Relaxed structures: P42/mnm SnO2(110) on Cmc21 Sr2Nb2O7(010)

3 cells of SnO2(110) on 3 of Sr2Nb2O7(010), with [1-10] along [10-1]; the film is strained by +3.8% and +1.2% in the plane and −0.5% along its normal. The learned potential PET-MAD placed the film on the substrate, for up to three pairs of terminations. DFT then relaxed up to 6 Å on each side of the interface, with the rest of the substrate held and the rest of the film rigid, and the same atoms of each slab alone.

The interface (24 Nb, 156 O, 36 Sn and 24 Sr atoms), relaxed in r2SCAN+rVV10:
240
Lattice="3.9609 5.7132 0 -7.9218 5.7132 0 0 0 60.48" pbc="T T F"
O 0.003 1.044 7.152
O -3.958 6.757 7.152
O 0.003 6.757 7.152
O -3.958 3.892 7.529
O 0.003 3.892 7.529
O -3.958 9.605 7.529
Sr -1.979 2.408 7.841
Sr -5.94 8.121 7.841
Sr -1.979 8.121 7.841
Nb -3.956 5.456 8.423
Nb 0.005 5.456 8.423
Nb -3.956 11.169 8.423
O -5.94 5.666 8.805
O -1.979 5.666 8.805
O 1.982 5.666 8.805
O 0.002 1.749 9.832
O -3.959 7.462 9.832
O 0.002 7.462 9.832
O -3.959 4.607 10.377
O 0.002 4.607 10.377
O -3.959 10.32 10.377
Nb -3.949 2.877 11.288
Nb 0.012 2.877 11.288
Nb -3.949 8.59 11.288
Sr -5.936 5.734 11.439
Sr -1.975 5.734 11.439
Sr 1.986 5.734 11.439
O -1.979 2.993 11.522
O 1.982 2.993 11.522
O -1.979 8.706 11.522
O 0 1.424 12.629
O -3.961 7.137 12.629
O 0 7.137 12.629
O -3.961 4.28 13.045
O 0 4.28 13.045
O -3.961 9.994 13.045
O -5.941 5.855 14.14
O -1.98 5.855 14.14
O 1.981 5.855 14.14
Sr -1.98 2.875 14.214
Sr 1.981 2.875 14.214
Sr -1.98 8.588 14.214
Nb 0 0.006 14.391
Nb -3.961 5.72 14.391
Nb 0 5.72 14.391
O 0 1.74 15.309
O -3.961 7.453 15.309
O 0 7.453 15.309
O -3.961 4.558 15.811
O 0 4.558 15.811
O -3.961 10.271 15.811
O -1.98 2.883 16.864
O 1.981 2.883 16.864
O -1.98 8.596 16.864
Nb 0 2.689 17.166
Nb -3.961 8.402 17.166
Nb 0 8.402 17.166
O 0 1.18 18.178
O -3.961 6.893 18.178
O 0 6.893 18.178
Sr -5.941 5.352 18.334
Sr -1.98 5.352 18.334
Sr 1.981 5.352 18.334
O -3.961 3.9 18.579
O 0 3.899 18.579
O -3.961 9.613 18.579
O -5.941 6.756 20.42
O -1.981 6.756 20.42
O 1.981 6.756 20.42
Sr 0 2.495 20.665
Sr -3.961 8.209 20.665
Sr 0 8.209 20.665
O -1.98 4.036 20.822
O 1.981 4.036 20.822
O -1.98 9.749 20.822
Nb -5.941 5.546 21.833
Nb -1.98 5.546 21.833
Nb 1.981 5.546 21.833
O 0 0.026 22.136
O -3.961 5.739 22.136
O 0 5.739 22.136
O -1.981 1.701 23.188
O -5.941 7.414 23.188
O -1.981 7.414 23.188
O -5.941 4.597 23.691
O -1.98 4.597 23.691
O 1.981 4.597 23.691
Nb -1.98 2.863 24.609
Nb 1.981 2.863 24.609
Nb -1.98 8.576 24.609
Sr 0 0.018 24.785
Sr -3.961 5.731 24.785
Sr 0 5.731 24.785
O -3.961 2.999 24.86
O 0 2.998 24.86
O -3.961 8.712 24.86
O -5.941 7.137 25.955
O -1.98 7.137 25.955
O 1.981 7.137 25.955
O -1.98 4.28 26.371
O 1.981 4.28 26.371
O -1.98 9.994 26.371
O 0.012 5.857 27.436
O -0.012 0.164 27.479
O -3.96 5.833 27.512
Sr -3.941 2.889 27.572
Sr -0.041 2.891 27.581
Sr -3.93 8.571 27.552
Nb -5.939 5.735 27.7
Nb -1.964 5.732 27.74
Nb 1.968 5.723 27.693
O -5.956 7.475 28.589
O -1.931 7.452 28.641
O -2.007 1.698 28.708
O -1.886 4.536 29.123
O -6.045 4.582 29.145
O 1.991 4.564 29.142
O -3.969 2.972 30.238
O -3.927 8.469 30.157
O -0.014 2.805 30.258
Nb -5.92 8.316 30.513
Nb -2.004 2.637 30.614
Nb -1.959 8.411 30.587
Sr -4.002 11.056 30.898
O -6.021 6.728 31.345
Sr 0.054 5.189 31.429
O -1.85 6.821 31.391
Sr -3.939 5.439 31.683
O 1.962 6.839 31.678
O 2.15 3.893 31.799
O -2.006 3.934 31.857
O -2.112 9.636 32.008
O 0.213 3.814 33.62
O -4.911 7.498 33.68
O -2.464 5.652 33.768
O 0.349 0.982 34.655
Sn 1.607 2.81 34.66
O 0.179 6.487 34.702
O -2.308 2.878 34.845
O 2.854 4.584 34.754
O -4.907 4.773 34.79
Sn -1.109 4.651 34.86
Sn 2.252 6.589 34.913
O -2.442 8.382 34.93
Sn -3 10.392 34.913
Sn -3.683 6.641 34.994
Sn -0.4 8.477 35.002
O 0.283 3.717 36.176
O -5.067 7.562 36.234
O -2.342 5.636 36.281
O 2.253 6.581 36.943
O -3.019 10.426 36.95
O -0.378 8.485 36.999
Sn 0.281 3.729 38.222
O 0.804 1.67 38.29
O -1.817 3.567 38.275
O 2.374 3.898 38.281
O -4.465 5.478 38.272
Sn -2.358 5.635 38.282
Sn 3.575 5.637 38.27
O -0.254 5.791 38.277
Sn -5.021 7.545 38.254
Sn 0.945 7.537 38.291
O -2.915 7.705 38.267
Sn -1.712 9.449 38.283
O 2.255 6.588 39.545
O -0.385 8.493 39.545
O -3.026 10.397 39.545
O 0.275 3.732 40.31
O -2.365 5.637 40.31
O -5.006 7.541 40.31
O 0.385 1.03 41.601
Sn 1.597 2.782 41.599
O -2.256 2.934 41.601
O 2.808 4.534 41.599
Sn -1.043 4.687 41.599
O -4.896 4.839 41.601
O 0.167 6.439 41.599
Sn -3.684 6.591 41.599
Sn 2.257 6.591 41.599
O -2.473 8.343 41.599
Sn -0.384 8.495 41.599
Sn -3.024 10.399 41.599
O 0.275 3.732 42.888
O -2.366 5.636 42.888
O -5.006 7.54 42.888
O 2.256 6.589 43.652
O -0.385 8.493 43.652
O -3.026 10.398 43.652
O 0.828 1.678 44.942
O -1.813 3.582 44.942
Sn 0.277 3.734 44.941
O 2.365 3.886 44.944
O -4.454 5.487 44.942
Sn -2.364 5.638 44.941
Sn 3.578 5.639 44.942
O -0.275 5.791 44.944
Sn -5.005 7.543 44.941
Sn 0.937 7.543 44.942
O -2.916 7.695 44.944
Sn -1.704 9.448 44.942
O 2.255 6.588 46.23
O -0.385 8.493 46.23
O -3.026 10.397 46.23
O 0.275 3.732 46.995
O -2.365 5.637 46.995
O -5.006 7.541 46.995
Sn 1.595 2.779 48.238
Sn -1.046 4.683 48.238
Sn -3.687 6.587 48.238
O 0.394 1.033 48.271
O -2.247 2.937 48.271
O 2.796 4.523 48.271
O -4.887 4.842 48.271
O 0.156 6.427 48.271
Sn 2.255 6.586 48.314
O -2.485 8.332 48.271
Sn -0.385 8.491 48.314
Sn -3.026 10.395 48.314
O 0.273 3.729 49.542
O -2.368 5.633 49.542
O -5.008 7.537 49.542
O 2.254 6.583 50.355
O -0.386 8.488 50.355
O -3.027 10.392 50.355
Sn 0.272 3.728 51.542
Sn -2.369 5.632 51.542
Sn -5.01 7.536 51.542
O 0.86 1.729 51.78
O -1.78 3.633 51.78
O 2.323 3.821 51.783
O -4.421 5.537 51.78
Sn 3.573 5.632 51.781
O -0.317 5.725 51.783
Sn 0.932 7.537 51.781
O -2.958 7.629 51.783
Sn -1.708 9.441 51.781
O 2.251 6.582 52.932
O -0.39 8.487 52.932
O -3.031 10.391 52.932

The strained slab of P42/mnm SnO2(110) alone (72 O and 36 Sn atoms), relaxed in r2SCAN+rVV10:
108
Lattice="3.9609 5.7132 0 -7.9218 5.7132 0 0 0 33.6" pbc="T T F"
O 0.327 3.678 7.141
O -2.314 5.582 7.141
O -4.955 7.487 7.141
O 0.398 0.916 8.304
Sn 1.647 2.726 8.291
O -2.243 2.822 8.304
O 2.897 4.536 8.304
Sn -0.993 4.631 8.29
O -4.883 4.726 8.304
O 0.256 6.439 8.304
Sn -3.634 6.535 8.29
O -2.384 8.344 8.304
Sn 2.307 6.535 8.532
Sn -0.333 8.439 8.532
Sn -2.973 10.344 8.532
O 0.328 3.679 9.721
O -2.313 5.583 9.721
O -4.954 7.487 9.721
O 2.309 6.537 10.525
O -0.331 8.441 10.524
O -2.972 10.346 10.524
O 0.869 1.613 11.799
O -1.772 3.518 11.799
Sn 0.329 3.68 11.755
O 2.431 3.843 11.799
O -4.413 5.422 11.799
Sn -2.312 5.585 11.755
Sn 3.63 5.585 11.832
O -0.21 5.747 11.798
Sn -4.952 7.489 11.755
Sn 0.989 7.489 11.832
O -2.85 7.652 11.799
Sn -1.651 9.394 11.831
O 2.31 6.538 13.075
O -0.33 8.443 13.075
O -2.971 10.347 13.075
O 0.33 3.682 13.839
O -2.311 5.587 13.839
O -4.951 7.491 13.839
O 0.44 0.98 15.131
Sn 1.652 2.732 15.129
O -2.201 2.884 15.131
O 2.863 4.484 15.129
Sn -0.989 4.637 15.129
O -4.842 4.789 15.131
O 0.222 6.389 15.129
Sn -3.629 6.541 15.129
Sn 2.312 6.541 15.129
O -2.418 8.293 15.129
Sn -0.329 8.445 15.129
Sn -2.969 10.35 15.129
O 0.33 3.682 16.418
O -2.311 5.586 16.418
O -4.951 7.49 16.418
O 2.311 6.539 17.182
O -0.33 8.443 17.182
O -2.971 10.348 17.182
O 0.882 1.628 18.471
O -1.758 3.532 18.471
Sn 0.331 3.684 18.471
O 2.42 3.836 18.473
O -4.399 5.437 18.471
Sn -2.309 5.589 18.471
Sn 3.632 5.589 18.472
O -0.22 5.741 18.473
Sn -4.95 7.493 18.471
Sn 0.992 7.493 18.472
O -2.861 7.645 18.473
Sn -1.649 9.398 18.472
O 2.31 6.538 19.76
O -0.33 8.443 19.76
O -2.971 10.347 19.76
O 0.33 3.682 20.525
O -2.311 5.587 20.525
O -4.951 7.491 20.525
O 0.449 0.983 21.801
Sn 1.649 2.729 21.768
O -2.192 2.888 21.801
O 2.851 4.473 21.801
Sn -0.991 4.633 21.768
O -4.832 4.792 21.801
O 0.21 6.378 21.801
Sn -3.632 6.537 21.768
Sn 2.31 6.536 21.844
O -2.43 8.282 21.801
Sn -0.331 8.441 21.844
Sn -2.971 10.345 21.844
O 0.328 3.679 23.072
O -2.313 5.583 23.072
O -4.954 7.488 23.072
O 2.309 6.534 23.885
O -0.332 8.438 23.885
O -2.972 10.342 23.885
Sn 0.326 3.678 25.072
Sn -2.314 5.582 25.072
Sn -4.955 7.487 25.072
O 0.915 1.679 25.31
O -1.725 3.583 25.31
O 2.378 3.771 25.313
O -4.366 5.487 25.31
Sn 3.628 5.582 25.311
O -0.263 5.675 25.313
Sn 0.987 7.487 25.311
O -2.903 7.579 25.313
Sn -1.653 9.391 25.311
O 2.305 6.532 26.461
O -0.335 8.437 26.461
O -2.976 10.341 26.461
